Relaxed structures: Tl2ZnF4

Biaxial strain was applied to Tl2ZnF4 in the (001) plane. Positive strain is tensile. Indices refer to the conventional cell of the ordered crystal (I4/mmm). The atoms and the rest of the lattice relaxed, so that the only stress is the imposed one.

Tl2ZnF4 (I4/mmm), relaxed in PBEsol (VASP):
{"group": "I4/mmm", "cell": {"a": 4.102, "c": 13.749}, "sites": [["F", "4c", 0, 0.5, 0], ["F", "4e", 0, 0, 0.146], ["Tl", "4e", 0, 0, 0.3515], ["Zn", "2a", 0, 0, 0]]}

Tl2ZnF4 (I4/mmm), -2% biaxial strain in the (001) plane, relaxed in HSE06 (VASP):
{"group": "I4/mmm", "cell": {"a": 4.067, "c": 14.595}, "sites": [["F", "4c", 0, 0.5, 0], ["F", "4e", 0, 0, 0.1398], ["Tl", "4e", 0, 0, 0.3522], ["Zn", "2a", 0, 0, 0]]}

Tl2ZnF4 (I4/mmm), -2% biaxial strain in the (001) plane, relaxed in PBEsol (VASP):
{"group": "I4/mmm", "cell": {"a": 4.02, "c": 14.036}, "sites": [["F", "4c", 0, 0.5, 0], ["F", "4e", 0, 0, 0.1454], ["Tl", "4e", 0, 0, 0.3497], ["Zn", "2a", 0, 0, 0]]}

Tl2ZnF4 (I4/mmm), -2% biaxial strain in the (001) plane, relaxed in r2SCAN (VASP):
{"group": "I4/mmm", "cell": {"a": 4.019, "c": 14.2}, "sites": [["F", "4c", 0, 0.5, 0], ["F", "4e", 0, 0, 0.1432], ["Tl", "4e", 0, 0, 0.3495], ["Zn", "2a", 0, 0, 0]]}

Tl2ZnF4 (I4/mmm), -1% biaxial strain in the (001) plane, relaxed in HSE06 (VASP):
{"group": "I4/mmm", "cell": {"a": 4.108, "c": 14.412}, "sites": [["F", "4c", 0, 0.5, 0], ["F", "4e", 0, 0, 0.1404], ["Tl", "4e", 0, 0, 0.3527], ["Zn", "2a", 0, 0, 0]]}

Tl2ZnF4 (I4/mmm), -1% biaxial strain in the (001) plane, relaxed in PBEsol (VASP):
{"group": "I4/mmm", "cell": {"a": 4.061, "c": 13.889}, "sites": [["F", "4c", 0, 0.5, 0], ["F", "4e", 0, 0, 0.1457], ["Tl", "4e", 0, 0, 0.3506], ["Zn", "2a", 0, 0, 0]]}

Tl2ZnF4 (I4/mmm), -1% biaxial strain in the (001) plane, relaxed in r2SCAN (VASP):
{"group": "I4/mmm", "cell": {"a": 4.06, "c": 14.05}, "sites": [["F", "4c", 0, 0.5, 0], ["F", "4e", 0, 0, 0.1436], ["Tl", "4e", 0, 0, 0.3503], ["Zn", "2a", 0, 0, 0]]}

Tl2ZnF4 (I4/mmm), +1% biaxial strain in the (001) plane, relaxed in HSE06 (VASP):
{"group": "I4/mmm", "cell": {"a": 4.191, "c": 14.079}, "sites": [["F", "4c", 0, 0.5, 0], ["F", "4e", 0, 0, 0.1418], ["Tl", "4e", 0, 0, 0.3537], ["Zn", "2a", 0, 0, 0]]}

Tl2ZnF4 (I4/mmm), +1% biaxial strain in the (001) plane, relaxed in PBEsol (VASP):
{"group": "I4/mmm", "cell": {"a": 4.143, "c": 13.614}, "sites": [["F", "4c", 0, 0.5, 0], ["F", "4e", 0, 0, 0.1464], ["Tl", "4e", 0, 0, 0.3524], ["Zn", "2a", 0, 0, 0]]}

Tl2ZnF4 (I4/mmm), +1% biaxial strain in the (001) plane, relaxed in r2SCAN (VASP):
{"group": "I4/mmm", "cell": {"a": 4.142, "c": 13.781}, "sites": [["F", "4c", 0, 0.5, 0], ["F", "4e", 0, 0, 0.1443], ["Tl", "4e", 0, 0, 0.3519], ["Zn", "2a", 0, 0, 0]]}

Tl2ZnF4 (I4/mmm), +2% biaxial strain in the (001) plane, relaxed in HSE06 (VASP):
{"group": "I4/mmm", "cell": {"a": 4.233, "c": 13.92}, "sites": [["F", "4c", 0, 0.5, 0], ["F", "4e", 0, 0, 0.1424], ["Tl", "4e", 0, 0, 0.3542], ["Zn", "2a", 0, 0, 0]]}

Tl2ZnF4 (I4/mmm), +2% biaxial strain in the (001) plane, relaxed in PBEsol (VASP):
{"group": "I4/mmm", "cell": {"a": 4.184, "c": 13.486}, "sites": [["F", "4c", 0, 0.5, 0], ["F", "4e", 0, 0, 0.1467], ["Tl", "4e", 0, 0, 0.3534], ["Zn", "2a", 0, 0, 0]]}

Tl2ZnF4 (I4/mmm), +2% biaxial strain in the (001) plane, relaxed in r2SCAN (VASP):
{"group": "I4/mmm", "cell": {"a": 4.183, "c": 13.655}, "sites": [["F", "4c", 0, 0.5, 0], ["F", "4e", 0, 0, 0.1447], ["Tl", "4e", 0, 0, 0.3528], ["Zn", "2a", 0, 0, 0]]}

Tl2ZnF4 (I4/mmm), +2% biaxial strain in the (001) plane, other dimensions held, relaxed in HSE06 (VASP):
{"group": "I4/mmm", "cell": {"a": 4.233, "c": 14.213}, "sites": [["F", "4c", 0, 0.5, 0], ["F", "4e", 0, 0, 0.1397], ["Tl", "4e", 0, 0, 0.3561], ["Zn", "2a", 0, 0, 0]]}

Tl2ZnF4 (I4/mmm), +2% biaxial strain in the (001) plane, other dimensions held, relaxed in PBEsol (VASP):
{"group": "I4/mmm", "cell": {"a": 4.184, "c": 13.749}, "sites": [["F", "4c", 0, 0.5, 0], ["F", "4e", 0, 0, 0.1444], ["Tl", "4e", 0, 0, 0.3544], ["Zn", "2a", 0, 0, 0]]}

Tl2ZnF4 (I4/mmm), +2% biaxial strain in the (001) plane, other dimensions held, relaxed in r2SCAN (VASP):
{"group": "I4/mmm", "cell": {"a": 4.183, "c": 13.917}, "sites": [["F", "4c", 0, 0.5, 0], ["F", "4e", 0, 0, 0.1424], ["Tl", "4e", 0, 0, 0.354], ["Zn", "2a", 0, 0, 0]]}
